Relaxed structures from a DFT study of Cd on Ga's site next to interstitial H in GaP (F-43m)

They can include metastable forms, forms that only their symmetry keeps from distorting, and reference structures, such as a clean host or a free molecule. Many lattices were held, and may come from another functional. Learned potentials proposed many of the starting structures, and made any amorphous part.

A supercell with the defect (1 Cd, 31 Ga, 1 H and 32 P atoms), relaxed in r2SCAN:
65
Lattice="0 0 10.9039 0 10.9039 0 -10.9039 0 0" pbc="T T T"
Ga -5.451 0.002 0.007
Ga -8.183 2.727 0.001
Ga -2.731 2.721 0.009
Ga -0.002 5.449 0.003
Ga -5.446 5.452 -0.001
Ga -8.178 8.178 0.008
Ga -2.721 8.17 0.004
P -9.561 1.367 1.348
P -6.824 4.119 1.333
P -4.085 6.794 1.35
P -1.33 9.531 1.334
P -4.089 1.358 1.377
P -1.365 4.086 1.366
P -9.541 6.813 1.364
P -6.814 9.539 1.364
Ga -8.208 0.004 2.69
Ga -0.009 2.723 2.729
Ga -5.485 2.769 2.683
Ga -2.73 5.443 2.731
Ga -8.183 5.451 2.724
Ga -5.445 8.155 2.695
Ga -0.003 8.17 2.726
Ga -2.685 10.868 2.686
P -6.957 1.485 3.967
P -3.979 9.417 3.985
P -1.375 1.36 4.092
P -9.561 4.104 4.085
P -4.089 4.075 4.094
P -6.808 6.81 4.085
P -1.351 6.795 4.089
P -9.547 9.544 4.084
Cd -5.093 0.39 5.062
Ga -0.009 0.003 5.449
Ga -8.208 2.762 5.448
Ga 0 5.454 5.443
Ga -8.243 8.115 5.419
Ga -2.685 2.766 5.488
Ga -5.451 5.445 5.451
Ga -2.696 8.156 5.45
H -6.212 10.134 6.218
P -9.549 1.369 6.811
P -6.814 4.087 6.816
P -1.331 4.118 6.825
P -9.563 6.791 6.823
P -4.078 6.804 6.813
P -1.362 9.54 6.816
P -3.98 1.466 6.939
P -7.016 9.327 7.028
Ga -8.244 0.034 8.24
Ga -2.696 0.001 8.2
Ga -0.004 2.726 8.186
Ga -5.446 2.757 8.201
Ga -8.178 5.444 8.178
Ga -2.722 5.448 8.185
Ga -5.409 8.111 8.245
Ga -0.01 8.178 8.178
P -6.809 1.367 9.546
P -9.541 4.088 9.543
P -1.362 6.813 9.543
P -1.351 1.363 9.561
P -4.085 4.102 9.562
P -6.821 6.791 9.564
P -9.563 9.533 9.564
P -4.078 9.543 9.552
Ga 0 0.009 10.902

A supercell with the defect (1 Cd, 31 Ga, 1 H and 32 P atoms), relaxed in HSE06:
65
Lattice="0 0 10.9039 0 10.9039 0 -10.9039 0 0" pbc="T T T"
Ga -5.451 0.001 0.006
Ga -8.183 2.727 0.002
Ga -2.73 2.722 0.008
Ga -0.002 5.449 0.003
Ga -5.446 5.452 0
Ga -8.178 8.178 0.008
Ga -2.722 8.171 0.004
P -9.561 1.367 1.349
P -6.825 4.119 1.333
P -4.085 6.795 1.349
P -1.331 9.53 1.334
P -4.089 1.359 1.375
P -1.365 4.086 1.365
P -9.541 6.813 1.365
P -6.814 9.54 1.363
Ga -8.205 0.003 2.691
Ga -0.008 2.722 2.729
Ga -5.482 2.77 2.681
Ga -8.183 5.45 2.725
Ga -2.729 5.444 2.73
Ga -5.446 8.155 2.695
Ga -0.002 8.171 2.726
Ga -2.684 10.869 2.685
P -6.956 1.487 3.965
P -3.979 9.418 3.983
P -1.375 1.36 4.091
P -9.561 4.104 4.085
P -4.089 4.077 4.093
P -6.808 6.809 4.084
P -1.351 6.796 4.088
P -9.546 9.544 4.085
Cd -5.091 0.39 5.062
Ga -0.007 0.002 5.449
Ga -8.205 2.761 5.449
Ga -0.001 5.453 5.443
Ga -8.244 8.111 5.418
Ga -2.684 2.767 5.487
Ga -5.45 5.445 5.451
Ga -2.697 8.157 5.451
H -6.212 10.128 6.226
P -9.547 1.369 6.811
P -6.814 4.089 6.816
P -1.331 4.118 6.825
P -9.565 6.791 6.823
P -4.08 6.806 6.813
P -1.361 9.54 6.815
P -3.979 1.469 6.938
P -7.021 9.324 7.031
Ga -8.245 0.034 8.243
Ga -2.697 0.001 8.199
Ga -0.003 2.726 8.185
Ga -5.447 2.756 8.2
Ga -8.178 5.443 8.178
Ga -2.722 5.448 8.185
Ga -5.411 8.108 8.248
Ga -0.009 8.178 8.178
P -6.81 1.367 9.546
P -9.541 4.087 9.543
P -1.362 6.813 9.543
P -1.351 1.364 9.56
P -4.086 4.102 9.561
P -6.823 6.79 9.566
P -9.565 9.533 9.565
P -4.079 9.543 9.55
Ga -0.001 0.009 10.903

A supercell with the defect (1 Cd, 31 Ga, 1 H and 32 P atoms), relaxed in PBEsol:
65
Lattice="0 0 10.9039 0 10.9039 0 -10.9039 0 0" pbc="T T T"
Ga -5.451 0.002 0.006
Ga -8.183 2.727 0.002
Ga -2.73 2.722 0.008
Ga -0.002 5.45 0.003
Ga -5.446 5.451 0.001
Ga -8.178 8.178 0.008
Ga -2.721 8.171 0.004
P -9.561 1.367 1.349
P -6.824 4.117 1.334
P -4.085 6.795 1.35
P -1.331 9.532 1.335
P -4.088 1.358 1.376
P -1.364 4.086 1.366
P -9.541 6.813 1.365
P -6.814 9.539 1.364
Ga -8.207 0.002 2.689
Ga -0.008 2.722 2.729
Ga -5.481 2.768 2.683
Ga -8.182 5.45 2.725
Ga -2.73 5.444 2.73
Ga -5.446 8.156 2.695
Ga -0.004 8.171 2.727
Ga -2.686 10.87 2.687
P -6.958 1.486 3.966
P -3.983 9.422 3.989
P -1.376 1.361 4.091
P -9.561 4.103 4.085
P -4.088 4.075 4.094
P -6.807 6.809 4.084
P -1.353 6.796 4.089
P -9.546 9.544 4.085
Cd -5.095 0.395 5.057
Ga -0.008 0.003 5.448
Ga -8.207 2.763 5.449
Ga -0.001 5.454 5.442
Ga -8.242 8.113 5.419
Ga -2.686 2.765 5.486
Ga -5.45 5.445 5.45
Ga -2.698 8.158 5.452
H -6.205 10.138 6.215
P -9.548 1.369 6.811
P -6.814 4.088 6.816
P -1.331 4.117 6.824
P -9.565 6.79 6.822
P -4.078 6.804 6.813
P -1.361 9.541 6.815
P -3.983 1.463 6.934
P -7.021 9.317 7.038
Ga -8.243 0.033 8.241
Ga -2.698 0 8.198
Ga -0.004 2.726 8.185
Ga -5.446 2.757 8.2
Ga -8.178 5.444 8.178
Ga -2.721 5.448 8.185
Ga -5.409 8.107 8.249
Ga -0.009 8.178 8.178
P -6.808 1.368 9.546
P -9.541 4.087 9.543
P -1.361 6.813 9.543
P -1.353 1.363 9.56
P -4.085 4.102 9.561
P -6.822 6.789 9.567
P -9.564 9.534 9.565
P -4.078 9.543 9.552
Ga -0.001 0.01 10.902

A supercell with the defect (1 Cd, 31 Ga, 1 H and 32 P atoms), relaxed in RPBE:
65
Lattice="0 0 10.9039 0 10.9039 0 -10.9039 0 0" pbc="T T T"
Ga -5.449 0.002 0.008
Ga -8.183 2.726 0.002
Ga -2.731 2.721 0.009
Ga -0.002 5.449 0.003
Ga -8.179 8.178 0.007
Ga -2.721 8.17 0.005
P -9.562 1.367 1.349
P -6.826 4.121 1.33
P -1.329 9.53 1.333
P -4.088 1.357 1.379
P -1.365 4.086 1.366
P -9.541 6.813 1.365
P -4.085 6.794 1.35
P -6.814 9.539 1.364
Ga -0.01 2.721 2.731
Ga -5.485 2.772 2.68
Ga -8.184 5.449 2.725
Ga -2.731 5.443 2.731
Ga -5.448 8.155 2.695
Ga -0.004 8.17 2.727
Ga -8.209 10.903 2.688
Ga -2.685 10.865 2.687
P -6.968 1.491 3.961
P -3.983 9.416 3.99
P -1.377 1.359 4.092
P -9.562 4.103 4.085
P -4.088 4.073 4.095
P -6.807 6.807 4.082
P -1.354 6.797 4.089
P -9.547 9.544 4.085
Cd -5.093 0.404 5.048
Ga -0.008 0.004 5.449
Ga -5.45 5.444 5.45
Ga -0.001 5.456 5.442
Ga -8.24 8.114 5.415
Ga -8.209 2.764 5.453
Ga -2.685 2.765 5.491
Ga -2.698 8.157 5.455
H -6.201 10.135 6.218
P -9.547 1.367 6.812
P -6.814 4.089 6.817
P -1.329 4.119 6.826
P -9.563 6.792 6.823
P -4.078 6.803 6.813
P -1.36 9.54 6.816
P -3.983 1.463 6.941
P -7.013 9.324 7.03
Ga -8.239 0.036 8.24
Ga -0.004 2.725 8.186
Ga -5.448 2.757 8.201
Ga -8.179 5.445 8.178
Ga -2.722 5.447 8.186
Ga -5.406 8.109 8.247
Ga -0.008 8.178 8.178
Ga -2.698 10.901 8.199
P -6.806 1.367 9.548
P -9.541 4.087 9.543
P -1.361 6.812 9.543
P -1.354 1.364 9.56
P -4.085 4.102 9.562
P -6.823 6.792 9.564
P -9.562 9.533 9.563
P -4.078 9.542 9.553
Ga -0.001 0.01 10.9
Ga -5.446 5.454 10.901
